Relaxed point defects in Y2WO6 (P2/c)

Each is one defect in a periodic cell, named by the atoms that it adds and removes. Nearby atoms may have rearranged, and its site needn't be the most stable one. Unless it was free, the lattice is the bulk crystal's, which may come from another functional.

O in place of one Y atom (O49W8Y15, charge +1), loosely relaxed in r2SCAN:
72
Lattice="7.6214 -5.3386 0.0008 7.6214 5.3386 0.0008 -2.8371 0 11.0033" pbc="T T T"
O 6.299 1.908 0.416
O 6.399 -3.546 0.537
O 10.106 0.138 0.743
O 2.452 0.091 0.836
Y 5.141 -1.689 0.89
Y 12.7 -1.567 0.92
W 9.033 -1.357 1.14
O 10.653 2.861 1.145
O 7.223 -0.737 1.227
W 8.978 4.01 1.228
O 7.213 4.561 1.222
O 10.685 -2.337 1.289
O 8.549 -2.722 2.485
O 4.793 -0.184 2.541
O 8.558 2.623 2.531
O 12.441 -0.162 2.559
Y 6.934 -4.358 2.677
Y 3.085 1.289 2.711
Y 6.92 0.966 2.755
Y 10.69 1.272 2.758
O 5.243 -2.729 3
O 1.38 -0.17 2.992
O 8.998 -0.138 2.969
O 5.295 2.634 3.014
W 4.82 -1.314 4.244
O 6.57 -0.733 4.306
O 3.195 2.867 4.349
W 4.863 4.031 4.283
O 6.602 4.632 4.337
O 3.15 -2.483 4.364
Y 8.756 -1.572 4.556
O 3.629 0.08 4.735
O 11.331 0.102 4.745
Y 8.72 3.718 4.666
O 7.325 -3.408 4.87
O 7.366 1.903 4.995
O 5.016 -1.874 6.024
O 5.01 3.488 6.077
O 8.681 -0.071 6.256
Y 3.723 1.639 6.301
Y 3.703 -3.702 6.352
O 0.898 -0.123 6.491
W 7.548 -3.884 6.576
O 9.294 -2.887 6.552
O 9.272 2.495 6.646
O 5.814 0.794 6.746
W 7.562 1.368 6.754
O 5.904 -4.617 6.921
O 7.2 -2.44 7.725
O 10.976 0.142 7.97
O 3.435 0.16 7.98
O 7.179 2.834 8.017
Y 9.218 -1.249 8.162
Y 5.533 -1.059 8.207
Y 1.794 -1.347 8.287
Y 5.372 4.298 8.312
O 3.841 -2.657 8.496
O 7.602 0.244 8.465
O 3.61 2.72 8.637
O 0.154 0.529 8.912
W 3.557 1.184 9.74
O 5.099 -4.717 9.805
W 3.443 -4.092 9.763
O 5.255 0.69 9.78
O 1.299 2.173 9.793
O 1.746 -2.871 9.877
O 0.179 1.419 9.892
O 2.416 -0.207 10.217
O 9.884 -0.205 10.173
Y 7.354 1.68 10.163
O 5.927 -1.854 10.449
O 5.925 3.426 10.465

O in place of one Y atom (O49W8Y15, charge -1), loosely relaxed in r2SCAN:
72
Lattice="7.6214 -5.3386 0.0008 7.6214 5.3386 0.0008 -2.8371 0 11.0033" pbc="T T T"
O 6.39 -3.519 0.543
O 6.386 1.886 0.466
O 10.029 0.159 0.762
Y 5.109 -1.667 0.894
O 2.517 -0.004 0.86
Y 5.095 3.71 0.896
W 8.997 -1.36 1.146
O 10.654 2.816 1.152
W 8.991 4.018 1.239
O 7.216 4.584 1.225
O 10.683 -2.321 1.288
O 7.203 -0.766 1.301
O 8.542 -2.76 2.494
O 12.415 -0.188 2.532
O 4.783 -0.186 2.555
O 8.568 2.607 2.551
Y 6.925 -4.37 2.709
Y 3.042 1.282 2.682
Y 6.935 0.947 2.774
Y 10.671 1.254 2.765
O 5.232 -2.728 3.018
O 1.337 -0.167 3.03
O 8.994 -0.154 3.031
O 5.288 2.614 3.007
W 4.802 -1.311 4.254
O 6.555 -0.744 4.331
O 3.181 2.872 4.337
W 4.842 4.019 4.269
O 6.578 4.605 4.319
O 3.137 -2.483 4.368
Y 8.71 -1.636 4.583
O 3.631 0.102 4.731
O 11.354 0.121 4.75
Y 8.696 3.713 4.661
O 7.314 -3.45 4.917
O 7.351 1.898 5.003
O 4.97 -1.852 6.039
O 5.009 3.488 6.062
O 8.678 -0.077 6.243
Y 3.715 1.651 6.319
Y 3.687 -3.697 6.369
O 0.898 -0.15 6.4
O 9.295 -2.886 6.56
W 7.529 -3.912 6.666
O 9.257 2.491 6.668
O 5.818 0.782 6.75
W 7.569 1.355 6.762
O 5.843 -4.6 6.887
O 7.168 -2.386 7.689
O 3.423 0.174 7.973
O 10.955 0.155 7.985
O 7.157 2.827 8.017
Y 9.22 -1.275 8.187
Y 5.504 -1.029 8.236
Y 1.747 -1.286 8.293
Y 5.402 4.32 8.324
O 3.839 -2.648 8.511
O 7.623 0.255 8.472
O 0.308 0.559 8.631
O 3.734 2.748 8.582
O 1.585 2.235 9.636
O 5.083 -4.716 9.82
W 3.427 -4.08 9.775
O 5.234 0.722 9.752
W 3.506 1.234 9.758
O 0.366 1.418 9.803
O 1.729 -2.86 9.871
O 2.462 -0.216 10.227
O 9.876 -0.185 10.204
Y 7.319 1.686 10.167
O 5.892 -1.816 10.458
O 5.918 3.424 10.479

O in place of one Y atom (O49W8Y15, charge -3), loosely relaxed in r2SCAN:
72
Lattice="7.6214 -5.3386 0.0008 7.6214 5.3386 0.0008 -2.8371 0 11.0033" pbc="T T T"
O 6.392 -3.447 0.567
O 6.519 1.816 0.6
O 2.504 0.043 0.841
O 9.988 0.215 0.783
Y 5.092 -1.625 0.869
Y 5.17 3.657 0.87
W 9.014 -1.34 1.165
O 10.655 2.852 1.159
W 8.996 4.045 1.244
O 10.7 -2.261 1.342
O 7.208 -0.804 1.333
O 7.218 4.628 1.266
O 8.565 -2.758 2.511
O 12.4 -0.174 2.525
O 4.778 -0.172 2.552
O 8.58 2.627 2.566
Y 6.927 -4.329 2.729
Y 3.047 1.3 2.693
Y 6.958 0.955 2.764
Y 10.672 1.281 2.768
O 5.21 -2.721 3.021
O 1.359 -0.147 3.048
O 5.286 2.611 3.013
O 9.009 -0.158 3.054
W 4.839 4.047 4.238
W 4.797 -1.302 4.269
O 6.557 -0.76 4.322
O 3.183 2.898 4.344
O 6.584 4.624 4.278
O 3.12 -2.461 4.373
Y 8.706 -1.644 4.628
O 3.65 0.127 4.731
Y 8.672 3.719 4.677
O 11.365 0.158 4.754
O 7.343 -3.448 4.922
O 7.366 1.881 4.986
O 4.946 -1.851 6.039
O 5.052 3.516 6.014
O 0.903 -0.126 6.349
O 8.726 -0.094 6.268
Y 3.657 -3.682 6.398
Y 3.753 1.683 6.356
O 9.318 -2.877 6.588
W 7.534 -3.888 6.722
O 5.829 0.675 6.668
O 9.231 2.505 6.676
W 7.555 1.303 6.756
O 5.831 -4.546 6.896
O 7.174 -2.285 7.626
O 3.435 0.208 7.997
O 10.921 0.189 8.018
O 7.053 2.648 7.986
Y 9.257 -1.31 8.283
Y 1.744 -1.201 8.272
Y 5.488 -0.957 8.295
Y 5.4 4.336 8.309
O 3.871 2.714 8.411
O 3.852 -2.62 8.521
O 7.623 0.213 8.498
O 0.353 0.903 8.648
O -0.159 -0.438 8.919
O 5.209 0.823 9.749
W 3.405 -4.032 9.801
W 3.421 1.356 9.804
O 5.037 -4.706 9.865
O 1.718 -2.799 9.866
O 1.956 2.563 9.941
Y 7.298 1.706 10.144
O 2.464 -0.156 10.246
O 9.829 -0.07 10.271
O 5.94 -1.797 10.469
O 5.851 3.408 10.54

O in place of one Y atom (O49W8Y15, charge -5), loosely relaxed in r2SCAN:
72
Lattice="7.6214 -5.3386 0.0008 7.6214 5.3386 0.0008 -2.8371 0 11.0033" pbc="T T T"
O 6.314 -3.454 0.471
O 6.492 1.776 0.503
O 9.945 0.183 0.743
Y 5.153 3.625 0.822
Y 5.009 -1.566 0.882
O 3.164 -0.275 0.902
O 1.119 0.718 1.001
W 8.977 -1.351 1.136
O 10.665 2.694 1.075
W 1.447 -1.11 1.173
O 10.667 -2.276 1.29
O 7.194 -0.777 1.282
O 7.126 4.37 1.314
O 12.375 -0.194 2.474
O 8.621 2.667 2.504
Y 7.061 -4.405 2.554
O 8.526 -2.653 2.576
O 4.944 -0.118 2.634
Y 3.024 1.248 2.559
Y 7.016 0.983 2.731
Y 10.667 1.29 2.736
O 5.277 2.606 2.95
O 5.243 -2.695 2.986
O 9.009 -0.132 3.058
O 1.478 -0.195 3.155
W 4.843 4.042 4.17
O 6.589 4.595 4.221
W 4.879 -1.29 4.256
O 3.191 2.866 4.308
O 3.173 -2.468 4.379
O 6.638 -0.775 4.363
Y 8.706 -1.707 4.615
Y 8.694 3.676 4.627
O 3.746 0.126 4.723
O 11.35 0.134 4.716
O 7.364 -3.522 4.964
O 7.345 1.854 4.963
O 5.058 3.51 5.967
O 5.001 -1.823 6.058
O 1.106 -0.095 6.21
O 8.664 -0.115 6.239
Y 3.702 -3.657 6.329
Y 3.731 1.7 6.291
O 9.299 -2.879 6.616
O 9.226 2.471 6.629
O 5.759 -4.548 6.715
O 5.81 0.752 6.709
W 7.563 1.311 6.735
W 7.546 -3.998 6.774
O 7.17 -2.437 7.765
O 3.383 0.23 7.935
O 10.851 0.214 7.927
O 7.12 2.772 7.95
Y 9.245 -1.308 8.245
Y 1.654 -1.205 8.195
Y 5.49 4.416 8.218
Y 5.481 -0.989 8.251
O -0.041 0.231 8.355
O 3.892 2.769 8.403
O 3.822 -2.586 8.46
O 7.605 0.228 8.46
O 4.996 -4.657 9.692
W 3.347 -4.016 9.722
O 1.657 -2.819 9.737
O 5.209 0.82 9.671
W 3.408 1.329 9.712
O 1.878 2.462 9.838
O 2.476 -0.214 10.132
Y 7.253 1.716 10.138
O 9.809 -0.109 10.215
O 5.895 -1.819 10.439
O 6.023 3.599 10.419

O in place of one Y atom (O49W8Y15, charge -2, atomic moments summing to 0.9 μB), loosely relaxed in r2SCAN:
72
Lattice="7.6214 -5.3386 0.0008 7.6214 5.3386 0.0008 -2.8371 0 11.0033" pbc="T T T"
O 6.398 -3.47 0.558
O 6.506 1.819 0.576
O 2.477 0.075 0.837
O 9.986 0.214 0.768
Y 5.11 -1.647 0.889
Y 5.155 3.646 0.871
W 9.011 -1.341 1.145
O 10.645 2.869 1.148
W 8.993 4.054 1.243
O 7.213 4.613 1.25
O 10.689 -2.265 1.335
O 7.212 -0.799 1.325
O 8.561 -2.746 2.515
O 12.403 -0.181 2.519
O 4.77 -0.173 2.552
O 8.578 2.643 2.572
Y 6.92 -4.337 2.688
Y 3.044 1.306 2.702
Y 6.957 0.959 2.755
Y 10.682 1.285 2.758
O 5.214 -2.72 3.015
O 1.352 -0.139 3.041
O 9.015 -0.132 3.047
O 5.289 2.612 3.014
W 4.85 4.048 4.236
W 4.797 -1.295 4.264
O 6.555 -0.744 4.317
O 6.589 4.645 4.287
O 3.13 -2.462 4.371
O 3.183 2.901 4.354
Y 8.725 -1.599 4.592
O 3.635 0.116 4.74
O 11.368 0.156 4.747
Y 8.687 3.727 4.669
O 7.284 -3.399 4.902
O 7.372 1.891 4.995
O 4.965 -1.848 6.039
O 5.049 3.52 6.019
O 8.706 -0.088 6.267
Y 3.748 1.681 6.345
Y 3.681 -3.684 6.384
O 0.857 -0.118 6.41
W 7.513 -3.853 6.633
O 9.282 -2.894 6.58
O 5.83 0.739 6.708
O 9.261 2.499 6.662
W 7.57 1.328 6.758
O 5.863 -4.578 6.952
O 7.159 -2.354 7.698
O 3.406 0.188 7.979
O 10.925 0.174 8.008
O 7.128 2.76 7.985
Y 1.792 -1.295 8.289
Y 9.238 -1.315 8.282
Y 5.481 -0.957 8.288
Y 5.364 4.312 8.311
O 3.829 2.719 8.411
O 3.832 -2.621 8.512
O 7.62 0.242 8.489
O 0.487 0.772 8.665
O -0.149 -0.299 9.17
O 5.2 0.832 9.723
O 5.054 -4.689 9.841
W 3.408 -4.052 9.792
W 3.402 1.325 9.796
O 1.715 -2.839 9.88
O 1.905 2.499 9.925
Y 7.271 1.71 10.149
O 2.488 -0.208 10.247
O 9.858 -0.116 10.256
O 5.94 -1.82 10.456
O 5.867 3.443 10.511

O in place of one Y atom (O49W8Y15, charge -4, atomic moments summing to 0.9 μB), loosely relaxed in r2SCAN:
72
Lattice="7.6214 -5.3386 0.0008 7.6214 5.3386 0.0008 -2.8371 0 11.0033" pbc="T T T"
O 6.35 -3.448 0.477
O 6.501 1.794 0.521
O 9.991 0.183 0.753
O 1.184 0.64 0.794
Y 5.151 3.631 0.82
Y 5.039 -1.578 0.858
O 3.053 -0.191 0.911
O 10.653 2.754 1.102
W 9.005 -1.35 1.152
W 1.441 -1.22 1.18
O 10.684 -2.291 1.314
O 7.207 -0.802 1.291
O 7.156 4.446 1.32
O 12.39 -0.194 2.481
O 8.594 2.651 2.496
Y 7.041 -4.373 2.618
O 8.553 -2.701 2.56
O 4.918 -0.141 2.593
Y 6.998 0.961 2.732
Y 3.089 1.273 2.661
Y 10.682 1.273 2.74
O 5.25 -2.71 2.985
O 9.014 -0.152 3.04
O 5.275 2.603 2.973
O 1.461 -0.183 3.088
W 4.871 -1.301 4.248
W 4.849 4.045 4.188
O 6.595 4.605 4.229
O 6.627 -0.771 4.342
O 3.187 2.876 4.335
O 3.165 -2.461 4.358
Y 8.698 -1.708 4.621
Y 8.696 3.699 4.629
O 3.753 0.141 4.707
O 11.346 0.134 4.713
O 7.367 -3.523 4.953
O 7.349 1.864 4.958
O 4.993 -1.825 6.039
O 5.067 3.509 5.974
O 1.126 -0.084 6.199
O 8.661 -0.111 6.236
Y 3.683 -3.66 6.328
Y 3.722 1.697 6.318
O 9.285 -2.878 6.621
O 9.22 2.484 6.627
O 5.751 -4.547 6.697
O 5.81 0.749 6.704
W 7.56 1.317 6.725
W 7.537 -4.008 6.775
O 7.154 -2.441 7.747
O 10.835 0.22 7.926
O 3.385 0.231 7.96
O 7.126 2.762 7.962
Y 1.655 -1.2 8.201
Y 5.493 4.406 8.198
Y 9.24 -1.312 8.254
Y 5.479 -0.984 8.256
O -0.052 0.222 8.346
O 3.898 2.763 8.405
O 3.804 -2.578 8.455
O 7.604 0.223 8.46
O 4.981 -4.664 9.652
W 3.344 -4.014 9.715
O 5.203 0.814 9.694
W 3.405 1.342 9.727
O 1.661 -2.801 9.778
O 1.883 2.485 9.851
Y 7.265 1.691 10.128
O 2.439 -0.181 10.159
O 9.814 -0.096 10.223
O 5.925 -1.798 10.449
O 5.982 3.537 10.435

O in place of one W atom (O49W7Y16, charge +2, atomic moments summing to 1.7 μB), loosely relaxed in r2SCAN:
72
Lattice="7.6214 -5.3386 0.0008 7.6214 5.3386 0.0008 -2.8371 0 11.0033" pbc="T T T"
O 6.442 -3.498 0.537
O 6.483 1.796 0.574
O 10.149 0.185 0.675
O 2.534 0.078 0.801
Y 5.151 -1.683 0.877
Y 5.123 3.588 0.858
W 9.08 -1.188 1.138
O 10.661 2.866 1.142
O 7.272 -0.815 1.248
O 7.202 4.455 1.179
O 10.495 -2.485 1.272
W 9.007 3.986 1.254
O 8.376 -2.92 2.418
O 12.32 -0.276 2.506
O 8.596 2.566 2.52
Y 6.738 -4.583 2.587
O 4.877 -0.263 2.581
Y 6.918 0.928 2.79
Y 3.191 1.112 2.805
Y 10.725 1.306 2.767
O 9.084 -0.255 2.895
O 1.352 -0.217 2.938
O 5.249 2.532 2.982
O 5.252 -2.824 3.057
O 8.001 -2.99 3.702
O 6.538 4.545 4.225
W 4.891 -1.402 4.328
O 3.149 2.8 4.272
W 4.785 3.94 4.254
O 3.132 -2.503 4.371
O 6.641 -0.818 4.392
Y 8.646 3.686 4.625
O 3.705 0.009 4.793
O 11.232 0.032 4.76
Y 9.009 -1.275 4.886
O 7.393 1.828 4.958
O 4.983 3.456 6.016
O 5.065 -2.033 6.052
O 0.851 0.053 6.333
O 8.919 0.222 6.426
Y 3.568 1.676 6.382
Y 11.099 1.659 6.376
O 6.248 -4.861 6.588
O 9.373 -2.53 6.581
O 9.186 2.713 6.607
O 5.785 0.778 6.692
W 7.498 1.41 6.791
O -0.149 0.775 7.007
O 3.357 0.191 8.028
O 11.085 0.176 8.041
O 7.115 2.801 8.012
Y 5.432 -0.942 8.197
O 7.168 -2.41 8.292
Y 1.724 -1.264 8.321
Y 9.273 -1.283 8.322
Y 5.394 4.319 8.33
O 7.546 0.264 8.441
O 3.792 -2.612 8.477
O -0.076 0.087 8.616
O 3.788 2.721 8.562
O 5.178 -4.566 9.824
W 3.418 -4.037 9.757
O 5.172 0.745 9.785
W 3.424 1.293 9.811
O 1.745 -2.877 9.874
O 1.729 2.44 9.979
Y 7.273 1.727 10.097
Y 7.253 -3.688 10.197
O 2.307 -0.143 10.272
O 9.941 -0.123 10.259
O 5.991 -1.789 10.409
O 5.968 3.506 10.46

O in place of one W atom (O49W7Y16, charge +4), loosely relaxed in r2SCAN:
72
Lattice="7.6214 -5.3386 0.0008 7.6214 5.3386 0.0008 -2.8371 0 11.0033" pbc="T T T"
O 6.603 -3.494 0.507
O 6.386 1.851 0.6
Y 12.662 -1.625 0.85
O 10.216 -0.002 0.775
O 2.437 0.1 0.768
Y 5.119 -1.675 0.906
O 10.633 2.837 1.135
O 10.619 -2.545 1.151
W 8.965 -1.326 1.247
O 7.214 -0.757 1.217
W 8.955 3.996 1.197
O 7.196 4.537 1.164
O 8.543 2.645 2.539
Y 6.909 -4.389 2.608
O 8.557 -2.679 2.593
O 4.722 -0.181 2.568
O 12.502 -0.189 2.551
Y 6.864 1.013 2.734
Y 10.751 1.236 2.724
Y 2.986 1.233 2.776
O 8.965 -0.107 2.931
O 5.243 -2.731 2.978
O 1.296 -0.16 2.957
O 5.008 2.616 3.244
W 4.751 -1.346 4.237
O 3.132 -2.556 4.329
O 6.491 -0.675 4.299
W 4.97 4.115 4.361
O 6.662 4.743 4.375
Y 1.128 -1.617 4.592
Y 8.535 -1.437 4.579
O 11.297 0.03 4.743
O 2.91 2.738 4.745
O 3.484 -0.022 4.767
O 7.076 -3.344 5.009
O 7.366 1.926 4.992
O 9.758 -2.607 6.034
O 4.974 -1.874 6.015
O 5.106 3.479 6.085
O 7.006 -3.782 6.245
O 8.855 0.049 6.274
Y 11.202 1.655 6.319
Y 3.93 1.464 6.425
O 5.884 -4.365 6.527
O 9.229 2.656 6.615
O 5.936 0.66 6.726
W 7.631 1.362 6.732
O 0.709 -0.036 6.836
O 11.167 0.145 7.949
O 0.018 -0.137 7.957
O 7.368 -2.374 8.12
O 3.448 0.112 8.083
O 7.224 2.673 8.106
Y 9.449 -1.307 8.184
Y 5.573 -1.024 8.291
Y 5.413 4.212 8.317
Y 1.936 -1.427 8.426
O 3.874 -2.67 8.48
O 7.683 0.186 8.486
O 3.823 2.64 8.469
O 5.338 -4.619 9.694
W 3.563 -4.081 9.779
W 3.414 1.291 9.835
O 5.17 0.748 9.855
O 1.799 2.493 9.861
O 1.84 -2.968 9.954
Y 7.364 -3.619 10.159
O 10.082 -0.181 10.154
Y 7.313 1.607 10.212
O 2.196 -0.089 10.263
O 5.933 3.421 10.448
O 5.932 -1.892 10.491

O in place of one W atom (O49W7Y16, charge -2), loosely relaxed in r2SCAN:
72
Lattice="7.6214 -5.3386 0.0008 7.6214 5.3386 0.0008 -2.8371 0 11.0033" pbc="T T T"
O 6.397 -3.51 0.55
O 6.556 1.823 0.537
O 2.501 0.086 0.785
O 10.031 0.111 0.77
Y 5.161 3.612 0.835
Y 5.14 -1.672 0.869
O 10.648 -2.465 1.143
O 10.677 2.847 1.148
W 9.013 4.008 1.236
O 7.239 4.559 1.208
W 8.961 -1.35 1.304
O 7.194 -0.775 1.373
O 12.389 -0.217 2.453
O 8.594 2.578 2.515
O 8.562 -2.785 2.582
O 4.775 -0.22 2.553
Y 6.891 -4.418 2.684
Y 10.708 1.242 2.749
Y 3.085 1.262 2.739
Y 6.926 0.966 2.793
O 5.268 2.563 2.936
O 5.251 -2.76 3.023
O 1.396 -0.207 2.973
O 9.043 -0.215 3.053
O 6.596 4.528 4.143
O 3.196 2.915 4.24
W 4.825 4.011 4.223
O 3.14 -2.473 4.34
W 4.814 -1.331 4.269
O 6.574 -0.788 4.326
Y 8.65 3.672 4.603
O 11.415 0.158 4.725
Y 8.704 -1.694 4.76
O 3.677 0.107 4.761
O 7.403 -3.663 4.916
O 7.352 1.87 4.953
O 5.009 -1.902 6.033
O 5.077 3.478 5.967
O 0.637 -0.126 6.246
O 8.792 0.03 6.231
O 7.362 -4.277 6.255
Y 3.614 -3.645 6.367
Y 3.722 1.712 6.378
O 6.005 -4.692 6.531
O 9.517 -2.606 6.531
O 9.227 2.64 6.608
O 5.858 0.702 6.727
W 7.57 1.354 6.759
O 11.091 0.205 8.005
O 3.308 0.253 7.997
O 7.129 2.754 7.994
Y 9.266 -1.346 8.228
Y 1.58 -1.162 8.31
Y 5.541 -1.055 8.257
Y 5.584 4.413 8.3
O 7.229 -2.284 8.364
O 7.761 0.35 8.447
O 3.837 -2.616 8.478
O 3.929 2.731 8.54
O -0.121 -0.084 8.908
W 3.408 -4.029 9.745
O 5.247 0.698 9.729
W 3.497 1.301 9.757
O 5.151 -4.555 9.852
O 1.752 -2.845 9.858
O 1.835 2.413 9.904
Y 7.288 -3.634 10.052
Y 7.304 1.66 10.148
O 9.93 -0.133 10.212
O 2.439 -0.167 10.27
O 5.931 3.424 10.507
O 5.768 -1.913 10.621

O in place of one W atom (O49W7Y16, charge -4), loosely relaxed in r2SCAN:
72
Lattice="7.6214 -5.3386 0.0008 7.6214 5.3386 0.0008 -2.8371 0 11.0033" pbc="T T T"
O 6.388 -3.508 0.574
O 6.529 1.846 0.573
O 2.457 0.101 0.754
O 10.035 0.132 0.78
Y 5.15 -1.681 0.862
Y 5.135 3.631 0.853
O 10.646 -2.455 1.129
O 10.679 2.864 1.178
W 8.959 -1.342 1.278
O 7.195 -0.753 1.332
W 9.004 3.999 1.253
O 7.229 4.554 1.253
O 8.557 -2.778 2.502
O 4.792 -0.237 2.494
O 12.373 -0.208 2.476
O 8.59 2.569 2.542
Y 6.898 -4.412 2.712
Y 3.094 1.25 2.703
Y 6.912 0.966 2.789
Y 10.693 1.252 2.773
O 5.246 2.559 2.938
O 5.266 -2.789 3.039
O 1.442 -0.243 2.974
O 9.02 -0.21 3.031
O 3.153 2.878 4.201
W 4.78 3.99 4.238
O 6.556 4.523 4.17
O 3.15 -2.426 4.347
W 4.84 -1.331 4.28
O 6.614 -0.821 4.282
O 11.275 0.08 4.703
O 3.86 0.19 4.679
Y 8.641 3.717 4.668
O 7.835 -3.79 4.761
Y 8.728 -1.688 4.76
O 7.311 1.889 4.944
O 0.244 0.689 5.928
O 5.025 3.384 5.938
O 5.02 -1.829 6.045
O 1.642 0.078 6.066
O 8.646 -0.007 6.259
Y 3.736 -3.718 6.408
Y 3.585 1.627 6.387
O 9.565 -2.456 6.571
O 9.157 2.592 6.621
O 5.785 0.75 6.733
W 7.515 1.372 6.748
O 5.483 -4.667 6.792
O 7.095 2.758 8.012
O 3.392 0.223 8.087
O 10.777 0.291 8.116
Y 5.546 4.487 8.156
Y 9.175 -1.325 8.299
Y 1.642 -1.185 8.278
Y 5.553 -1.01 8.283
O 7.196 -2.306 8.353
O 3.808 -2.569 8.541
O 7.637 0.336 8.48
O 3.885 2.738 8.582
O -0.075 -0.089 8.796
O 5.088 -4.59 9.821
W 3.351 -4.026 9.751
O 5.236 0.718 9.813
W 3.488 1.319 9.786
O 1.714 -2.819 9.88
O 1.794 2.407 9.932
Y 7.257 -3.683 9.987
Y 7.287 1.686 10.15
O 2.4 -0.144 10.29
O 9.832 -0.097 10.338
O 5.911 3.417 10.54
O 5.78 -1.905 10.592

O in place of one W atom (O49W7Y16, charge -6), loosely relaxed in r2SCAN:
72
Lattice="7.6214 -5.3386 0.0008 7.6214 5.3386 0.0008 -2.8371 0 11.0033" pbc="T T T"
O 6.44 -3.482 0.51
O 6.5 1.891 0.64
Y 5.17 -1.673 0.85
O 2.397 0.141 0.765
O 10.082 0.157 0.767
Y 5.102 3.678 0.846
O 10.652 -2.435 1.04
O 10.717 2.901 1.141
O 7.219 4.584 1.248
W 8.951 -1.284 1.253
O 7.188 -0.685 1.301
W 8.974 3.994 1.27
O 8.541 -2.806 2.295
O 8.582 2.457 2.346
O 12.237 -0.155 2.384
O 4.752 -0.225 2.453
Y 3.047 1.275 2.644
Y 6.808 -4.337 2.673
Y 6.894 1.02 2.814
Y 10.608 1.315 2.789
O 5.161 2.547 2.908
O 5.243 -2.734 2.984
O 1.539 -0.391 2.991
O 8.988 -0.243 3.015
O 10.609 -2.305 3.978
O 6.378 4.549 4.004
W 4.767 -1.266 4.243
W 12.255 -1.331 4.192
O 6.575 -0.786 4.224
O 3.181 -2.359 4.389
O 7.852 -3.953 4.521
O 3.904 0.325 4.618
Y 8.545 -1.925 4.712
O 11.291 0.21 4.716
Y 0.719 -0.831 5.011
O 7.375 2.061 4.973
O 4.846 3.355 5.842
O 5.058 -1.76 6.029
O 8.506 -0.112 6.195
Y 3.784 -3.604 6.381
O 2.008 -0.097 6.449
O 9.611 -2.483 6.499
O -0.852 -0.309 6.521
Y 3.559 1.455 6.515
O 5.735 -4.654 6.685
W 7.591 1.401 6.679
O 5.827 0.81 6.759
O 9.272 2.428 6.765
O 10.92 0.276 8.019
O 7.151 2.733 8.047
Y 9.233 -1.326 8.219
O 7.249 -2.342 8.31
Y 1.703 -1.146 8.308
Y 5.684 -0.919 8.327
O 3.592 0.158 8.313
Y 5.651 4.4 8.27
O 3.909 -2.588 8.489
O 7.694 0.308 8.515
O 3.932 2.733 8.593
O -0.025 -0.141 9.028
W 3.418 -4.016 9.699
O 5.158 -4.563 9.794
O 1.808 -2.828 9.864
O 5.32 0.823 9.935
W 3.546 1.349 9.861
O 1.844 2.444 9.899
Y 7.298 -3.644 10.027
Y 7.353 1.73 10.148
O 9.934 -0.113 10.248
O 2.399 -0.074 10.368
O 5.793 -1.806 10.531
O 5.919 3.443 10.514

O in place of one W atom (O49W7Y16, charge +3, atomic moments summing to 0.8 μB), loosely relaxed in r2SCAN:
72
Lattice="7.6214 -5.3386 0.0008 7.6214 5.3386 0.0008 -2.8371 0 11.0033" pbc="T T T"
O 6.593 -3.492 0.52
O 6.394 1.872 0.591
Y 12.664 -1.616 0.841
O 10.208 0.002 0.768
O 2.44 0.095 0.773
Y 5.116 -1.678 0.9
O 10.637 -2.555 1.145
O 10.625 2.835 1.133
W 8.969 -1.337 1.234
O 7.223 -0.761 1.203
W 8.952 3.99 1.204
O 7.194 4.532 1.177
O 12.496 -0.187 2.54
O 8.533 2.62 2.534
Y 6.908 -4.387 2.639
O 8.561 -2.695 2.571
O 4.719 -0.177 2.551
Y 6.866 1 2.742
Y 10.737 1.225 2.716
Y 2.975 1.23 2.784
O 8.967 -0.134 2.938
O 5.233 -2.719 2.964
O 1.307 -0.186 2.963
O 4.999 2.605 3.234
W 4.745 -1.338 4.238
O 3.131 -2.554 4.315
O 6.481 -0.658 4.289
O 6.665 4.685 4.339
W 4.962 4.103 4.352
Y 8.505 -1.464 4.595
Y 8.733 3.678 4.595
O 11.304 0.038 4.725
O 2.909 2.75 4.734
O 3.489 -0.002 4.757
O 7.086 -3.379 4.917
O 7.374 1.9 5.015
O 9.765 -2.609 6.035
O 4.962 -1.846 6.006
O 5.097 3.473 6.075
O 6.961 -3.776 6.193
O 8.871 0.038 6.27
Y 11.221 1.659 6.315
O 5.837 -4.437 6.438
Y 3.944 1.474 6.418
O 9.255 2.648 6.617
O 5.942 0.653 6.742
W 7.641 1.356 6.777
O 0.61 -0.105 7.035
O 11.182 0.162 7.955
O 7.356 -2.384 8.072
O 3.454 0.126 8.08
O 7.214 2.689 8.085
Y 9.475 -1.272 8.16
O -0.001 0 8.244
Y 5.555 -0.999 8.295
Y 5.469 4.264 8.269
Y 1.918 -1.411 8.417
O 3.877 -2.649 8.497
O 7.717 0.169 8.491
O 3.852 2.657 8.471
O 5.325 -4.606 9.719
W 3.561 -4.063 9.785
W 3.429 1.31 9.825
O 1.796 2.501 9.834
O 5.182 0.749 9.857
O 1.829 -2.955 9.954
Y 7.383 -3.668 10.163
O 10.085 -0.173 10.155
Y 7.316 1.612 10.172
O 2.227 -0.072 10.276
O 5.94 3.442 10.446
O 5.967 -1.899 10.477
